Relaxed point defects in NiPt2Th3 (Cmcm)

Each is one defect in a periodic cell, named by the atoms that it adds and removes. Nearby atoms may have rearranged, and its site needn't be the most stable one. Unless it was free, the lattice is the bulk crystal's, which may come from another functional.

One Ni vacancy (Ni7Pt16Th24), relaxed in r2SCAN:
47
Lattice="0 11.1933 0 -5.7984 -5.5966 -8.7909 -23.1934 0 -17.5819" pbc="T T T"
Th -25.055 1.493 -23.086
Pt -25.15 4.512 -23.083
Th -25.054 -1.492 -20.895
Ni -23.193 0.961 -20.884
Th -23.193 4.056 -20.873
Pt -25.165 6.668 -20.902
Th -19.256 -4.104 -18.671
Pt -19.351 -1.084 -18.674
Ni -23.193 -1.039 -18.742
Th -21.345 1.485 -18.709
Pt -21.23 4.516 -18.684
Th -23.193 7.178 -18.705
Th -17.395 -1.553 -16.483
Pt -19.434 1.08 -16.483
Th -19.258 4.097 -16.483
Ni -17.395 6.573 -16.483
Pt -21.259 6.703 -16.483
Th -21.354 9.717 -16.483
Pt -15.439 -1.084 -14.292
Th -17.395 1.517 -14.306
Th -13.446 1.485 -14.257
Pt -13.561 4.516 -14.282
Ni -17.395 4.643 -14.296
Th -15.534 7.089 -14.295
Th -13.457 -1.492 -12.071
Ni -11.597 0.961 -12.082
Pt -15.423 1.071 -12.111
Th -15.535 4.105 -12.104
Th -11.597 4.056 -12.093
Pt -13.569 6.668 -12.064
Th -7.647 -4.111 -9.919
Pt -7.762 -1.08 -9.893
Ni -11.597 -0.954 -9.879
Th -9.735 1.493 -9.88
Pt -9.641 4.512 -9.883
Th -11.597 7.113 -9.869
Th -5.798 -1.425 -7.692
Pt -7.733 1.106 -7.692
Th -7.637 4.12 -7.692
Pt -9.558 6.677 -7.692
Th -9.733 9.694 -7.692
Pt -3.835 -1.08 -5.491
Th -5.798 1.581 -5.47
Th -3.949 7.082 -5.466
Ni -5.798 4.557 -5.433
Pt -3.826 1.071 -3.273
Th -3.938 4.105 -3.28
